Relaxed point defects in Hg3W8S16 (P-3m1)

Each is one defect in a periodic cell, named by the atoms that it adds and removes. Nearby atoms may have rearranged, and its site needn't be the most stable one. Unless it was free, the lattice is the bulk crystal's, which may come from another functional.

One interstitial H atom (HHg9S48W24, charge +1), relaxed in r2SCAN+rVV10:
82
Lattice="9.4881 5.478 0 0 10.956 0 0 0 15.6953" pbc="T T T"
Hg 1.182 4.022 0.048
Hg 9.329 6.052 0.022
Hg 7.075 7.802 0.046
Hg 5.739 10.935 0.018
Hg 8.456 11.047 0.033
H 3.991 11.495 0.019
Hg 2.69 1.786 0.075
Hg 4.199 8.004 0.061
Hg 1.611 9.193 0.052
Hg 8.035 14.058 0.055
S 0.119 3.713 3.181
S 3.293 3.72 3.169
S 1.709 6.462 3.155
S 4.878 6.459 3.167
S 8.034 6.454 3.187
S 0.128 9.203 3.182
S 3.294 9.211 3.178
S 6.453 9.203 3.181
S 1.709 11.935 3.183
S 4.873 11.942 3.182
S 8.034 11.938 3.185
S 6.455 14.678 3.169
W 0.127 1.892 4.746
W 1.709 4.636 4.729
W 4.872 4.635 4.734
W 0.132 7.373 4.736
W 3.291 7.374 4.727
W 6.452 7.373 4.742
W 1.71 10.112 4.747
W 4.873 10.114 4.747
W 8.033 10.112 4.746
W 3.29 12.854 4.742
W 6.453 12.856 4.741
W 8.032 15.588 4.745
S 0.133 3.723 6.305
S 3.289 3.727 6.299
S 6.449 3.723 6.306
S 1.714 6.459 6.294
S 4.868 6.46 6.299
S 8.033 6.458 6.311
S 0.128 9.195 6.308
S 3.293 9.193 6.305
S 6.453 9.198 6.311
S 1.712 11.938 6.311
S 4.873 11.942 6.308
S 8.038 11.941 6.306
S 0.142 1.888 9.428
S 1.728 4.629 9.429
S 4.893 4.623 9.436
S 0.138 7.369 9.44
S 3.305 7.365 9.428
S 6.468 7.363 9.43
S 1.72 10.103 9.432
S 4.887 10.105 9.432
S 8.048 10.109 9.434
S 3.311 12.844 9.432
S 6.472 12.846 9.442
S 8.049 15.579 9.441
W 0.146 3.714 10.992
W 3.31 3.716 10.997
W 4.885 6.449 10.996
W 1.724 6.455 10.995
W 8.051 6.453 10.997
W 0.143 9.192 11.007
W 3.305 9.189 10.995
W 6.467 9.188 10.995
W 1.725 11.932 10.991
W 4.891 11.929 10.999
W 8.051 11.931 11.008
W 6.469 14.67 11.01
S 0.146 1.892 12.558
S 1.728 4.63 12.551
S 4.884 4.629 12.575
S 0.148 7.364 12.574
S 3.302 7.363 12.555
S 6.464 7.361 12.553
S 1.729 10.112 12.557
S 4.885 10.1 12.561
S 8.05 10.094 12.557
S 3.308 12.844 12.553
S 6.465 12.842 12.574
S 8.049 15.59 12.569

One interstitial H atom (HHg9S48W24, charge -1), relaxed in r2SCAN+rVV10:
82
Lattice="9.4881 5.478 0 0 10.956 0 0 0 15.6953" pbc="T T T"
Hg 4.599 7.365 0.016
Hg 7.618 8.148 0.045
Hg 9.154 11.17 0.042
H 3.347 2.04 1.023
S 3.161 3.531 3.156
S 1.577 6.279 3.163
S 4.735 6.271 3.183
S 7.895 6.272 3.167
S 3.158 9.021 3.185
S 6.308 9.017 3.174
S 9.48 9.015 3.154
S 1.587 11.757 3.168
S 4.734 11.758 3.179
S 7.888 11.76 3.173
S 6.314 14.488 3.179
S 9.482 14.501 3.181
W -0.001 1.709 4.728
W 1.578 4.446 4.727
W 4.725 4.444 4.745
W 3.154 7.188 4.741
W 6.319 7.192 4.741
W 1.575 9.94 4.748
W 7.894 9.929 4.731
W 3.154 12.674 4.741
W 6.308 12.666 4.748
W 9.48 12.666 4.734
W 7.897 15.411 4.742
W 4.735 9.937 4.75
S 3.146 3.539 6.312
S 1.572 6.271 6.296
S 4.736 6.275 6.306
S 7.904 6.28 6.301
S 3.153 9.015 6.312
S 6.322 9.017 6.305
S 9.481 9.016 6.29
S 1.572 11.763 6.31
S 4.73 11.76 6.32
S 7.902 11.752 6.3
S 6.316 14.495 6.31
S 9.479 14.493 6.304
S 1.575 4.482 9.432
S 4.727 4.48 9.433
S 3.146 7.222 9.432
S 6.309 7.224 9.427
S 9.477 7.226 9.424
S 1.575 9.966 9.418
S 4.727 9.967 9.432
S 7.896 9.965 9.429
S 3.159 12.692 9.41
S 6.309 12.697 9.443
S 9.466 12.696 9.432
S 7.887 15.432 9.427
W 3.152 3.544 10.99
W 1.565 6.314 10.997
W 4.73 6.311 10.995
W 7.89 6.305 10.986
W 3.145 9.051 10.996
W 6.318 9.05 10.989
W 9.476 9.052 10.993
W 1.588 11.794 10.987
W 4.713 11.791 11.009
W 7.892 11.778 11.007
W 6.308 14.525 11.001
W 9.479 14.529 10.984
S 9.476 7.223 12.542
S 1.571 4.48 12.564
S 4.721 4.481 12.562
S 3.144 7.222 12.556
S 6.314 7.222 12.558
S 1.57 9.974 12.563
S 4.72 9.956 12.569
S 7.894 9.95 12.566
S 3.145 12.677 12.587
S 6.308 12.702 12.58
S 9.477 12.711 12.562
S 7.898 15.44 12.552
Hg 3.312 11.778 15.441
Hg 2.136 8.872 15.644
Hg 0.415 0.9 15.676
Hg 6.151 4.854 15.693
Hg 5.947 10.611 15.65
Hg 8.672 14.309 15.69

One interstitial H atom (HHg9S48W24, atomic moments summing to 0.5 μB), loosely relaxed in r2SCAN+rVV10:
82
Lattice="9.4881 5.478 0 0 10.956 0 0 0 15.6953" pbc="T T T"
Hg 0.414 0.964 0.036
Hg 6.136 4.786 0.007
Hg 4.557 7.325 0.012
Hg 7.565 8.105 0.016
Hg 5.929 10.571 0.013
Hg 9.153 11.145 0.022
Hg 3.325 11.833 0.04
H 3.661 2.536 0.313
S 3.153 3.549 3.182
S 1.572 6.29 3.172
S 4.731 6.28 3.19
S 7.891 6.28 3.179
S 3.155 9.029 3.194
S 6.306 9.023 3.185
S 9.477 9.022 3.168
S 1.578 11.761 3.192
S 4.731 11.763 3.196
S 7.886 11.768 3.181
S 6.31 14.494 3.187
S 9.481 14.507 3.19
W 1.568 4.462 4.739
W 3.148 7.198 4.75
W 6.312 7.197 4.749
W 9.474 7.198 4.742
W 7.894 9.937 4.74
W 9.476 12.676 4.742
W 7.891 15.413 4.749
W 4.729 4.456 4.752
W 1.571 9.938 4.758
W 4.732 9.939 4.759
W 3.15 12.682 4.755
W 6.311 12.675 4.756
S 3.143 3.553 6.316
S 1.566 6.283 6.308
S 4.731 6.284 6.315
S 7.896 6.285 6.31
S 3.151 9.021 6.321
S 6.32 9.023 6.313
S 9.475 9.025 6.302
S 1.565 11.768 6.316
S 4.73 11.766 6.323
S 7.899 11.759 6.311
S 6.313 14.502 6.319
S 9.473 14.499 6.314
S 1.564 4.457 9.43
S 4.724 4.453 9.434
S 3.141 7.193 9.428
S 6.3 7.197 9.425
S 9.468 7.203 9.42
S 1.563 9.936 9.419
S 4.725 9.939 9.433
S 7.884 9.941 9.433
S 3.153 12.676 9.433
S 6.306 12.674 9.441
S 9.465 12.669 9.43
S 7.88 15.411 9.424
W 3.142 3.545 10.998
W 1.561 6.281 10.996
W 4.723 6.28 10.994
W 7.886 6.285 10.983
W 3.14 9.021 10.989
W 6.305 9.02 10.994
W 9.469 9.027 10.992
W 1.562 11.763 10.982
W 4.728 11.76 11.005
W 7.887 11.763 11.005
W 6.305 14.5 11.002
W 9.469 14.502 10.984
S 9.468 7.198 12.54
S 1.555 9.941 12.547
S 1.558 4.457 12.569
S 4.718 4.458 12.565
S 3.138 7.196 12.555
S 6.307 7.192 12.556
S 4.719 9.926 12.561
S 7.885 9.93 12.562
S 3.135 12.671 12.56
S 6.307 12.678 12.579
S 9.474 12.684 12.559
S 7.893 15.421 12.55
Hg 2.24 9.053 15.685
Hg 8.765 14.331 15.676
